Relaxed crystal structures

CdZn2PBr3 (Pm), relaxed in r2SCAN+rVV10:
{"group": "Pm", "cell": {"a": 6.806, "b": 4.041, "c": 6.869, "beta": 90.31}, "sites": [["Cd", "1a", 0, 0, 0], ["Zn", "1a", 0.4762, 0, 0.7271], ["Zn", "1b", 0.4476, 0.5, 0.1627], ["P", "1a", 0.3593, 0, 0.0361], ["Br", "1a", 0.8242, 0, 0.6577], ["Br", "1b", 0.3472, 0.5, 0.5312], ["Br", "1b", 0.8251, 0.5, 0.2017]]}

Tl2ZnBr4 (Pnma), relaxed in r2SCAN+rVV10:
{"group": "Pnma", "cell": {"a": 9.381, "b": 7.383, "c": 13.042}, "sites": [["Tl", "4c", 0.1102, 0.25, 0.0578], ["Tl", "4c", 0.9769, 0.25, 0.6694], ["Zn", "4c", 0.217, 0.25, 0.4247], ["Br", "4c", 0.9641, 0.25, 0.4146], ["Br", "4c", 0.3161, 0.25, 0.5957], ["Br", "8d", 0.3241, 0.9911, 0.345]]}

ZnIBr3 (Fddd), relaxed in r2SCAN+rVV10:
{"group": "Fddd", "origin": 2, "cell": {"a": 18.428, "b": 31.603, "c": 4.64}, "sites": [["Zn", "16e", 0.9556, 0.125, 0.125], ["I", "16c", 0, 0, 0], ["Br", "16f", 0.125, 0.4228, 0.125], ["Br", "32h", 0.0403, 0.0804, 0.8594]]}

ZnIBr2Cl (C2/c), relaxed in r2SCAN+rVV10:
{"group": "C2/c", "cell": {"a": 17.249, "b": 4.972, "c": 16.659, "beta": 113.2}, "sites": [["Zn", "8f", 0.1711, 0.0016, 0.7487], ["I", "4a", 0, 0, 0], ["I", "4c", 0.25, 0.25, 0], ["Br", "8f", 0.0523, 0.2633, 0.1559], ["Br", "8f", 0.1195, 0.2606, 0.8404], ["Cl", "8f", 0.2177, 0.2526, 0.6625]]}

ZnBr3Cl (C2/c), relaxed in r2SCAN+rVV10:
{"group": "C2/c", "cell": {"a": 16.888, "b": 5.174, "c": 15.467, "beta": 113.49}, "sites": [["Zn", "8f", 0.1719, -0.0179, 0.7468], ["Br", "4a", 0, 0, 0], ["Br", "4c", 0.25, 0.25, 0], ["Br", "8f", 0.0523, 0.2817, 0.1477], ["Br", "8f", 0.119, 0.2419, 0.8428], ["Cl", "8f", 0.2173, 0.2367, 0.6557]]}

ZnBr3Cl (P3112), relaxed in r2SCAN+rVV10:
{"group": "P3_112", "cell": {"a": 6.785, "c": 23.258}, "sites": [["Zn", "6c", 0.3086, 0.2337, 0.7003], ["Cl", "6c", 0.9867, 0.2322, 0.7305], ["Br", "6c", 0.3194, 0.8973, 0.7282], ["Br", "6c", 0.6534, 0.5708, 0.7286], ["Br", "3b", 0.1967, 0.8033, "5/6"], ["Br", "3b", 0.5402, 0.4598, "5/6"]]}

ZnBr3Cl (C2/c), relaxed in r2SCAN+rVV10:
{"group": "C2/c", "cell": {"a": 6.838, "b": 11.665, "c": 30.811, "beta": 92.97}, "sites": [["Zn", "8f", 0.6853, 0.8795, 0.2248], ["Zn", "8f", 0.9122, 0.0971, 0.0254], ["Cl", "8f", 0.3613, 0.8802, 0.2018], ["Cl", "8f", 0.0752, 0.9347, 0.0481], ["Br", "8f", 0.855, 0.7096, 0.2029], ["Br", "8f", 0.8599, 0.0468, 0.2025], ["Br", "8f", 0.578, 0.101, 0.0471], ["Br", "8f", 0.5766, 0.7712, 0.0477], ["Br", "8f", 0.7115, 0.0722, 0.1251], ["Br", "8f", 0.715, 0.7336, 0.125]]}

Zn2Br7Cl (C2/c), relaxed in r2SCAN+rVV10:
{"group": "C2/c", "cell": {"a": 6.868, "b": 11.768, "c": 30.836, "beta": 93.7}, "sites": [["Zn", "8f", 0.6836, 0.8746, 0.2249], ["Zn", "8f", 0.9082, 0.0979, 0.0253], ["Cl", "8f", 0.3595, 0.8754, 0.2017], ["Br", "8f", 0.0831, 0.9315, 0.0527], ["Br", "8f", 0.8509, 0.7062, 0.203], ["Br", "8f", 0.8551, 0.0416, 0.2031], ["Br", "8f", 0.5765, 0.1006, 0.0472], ["Br", "8f", 0.5758, 0.7708, 0.0472], ["Br", "8f", 0.7067, 0.0697, 0.1256], ["Br", "8f", 0.7117, 0.7325, 0.1248]]}

ZnBeBr7Cl (C2/c), relaxed in r2SCAN+rVV10:
{"group": "C2/c", "cell": {"a": 6.723, "b": 11.857, "c": 30.643, "beta": 92.27}, "sites": [["Be", "8f", 0.6547, 0.8707, 0.226], ["Zn", "8f", 0.9041, 0.0977, 0.0255], ["Cl", "8f", 0.3611, 0.8718, 0.2077], ["Br", "8f", 0.0777, 0.932, 0.0529], ["Br", "8f", 0.8067, 0.7165, 0.2053], ["Br", "8f", 0.8151, 0.0219, 0.2054], ["Br", "8f", 0.5653, 0.1014, 0.0489], ["Br", "8f", 0.571, 0.7704, 0.0464], ["Br", "8f", 0.681, 0.0606, 0.1274], ["Br", "8f", 0.6878, 0.7371, 0.1258]]}

ZnBr3Cl (Pmma), relaxed in r2SCAN+rVV10:
{"group": "Pmma", "cell": {"a": 14.34, "b": 3.755, "c": 5.428}, "sites": [["Zn", "2e", 0.25, 0, 0.093], ["Cl", "2f", 0.25, 0.5, 0.8486], ["Br", "2a", 0, 0, 0], ["Br", "4i", 0.1156, 0, 0.3578]]}

ZnBr3Cl (P21/m), relaxed in r2SCAN+rVV10:
{"group": "P2_1/m", "cell": {"a": 3.765, "b": 14.111, "c": 5.29, "beta": 95.7}, "sites": [["Zn", "2e", 0.2012, 0.25, 0.102], ["Cl", "2e", 0.6662, 0.25, 0.8506], ["Br", "2a", 0, 0, 0], ["Br", "4f", 0.2349, 0.1099, 0.3626]]}
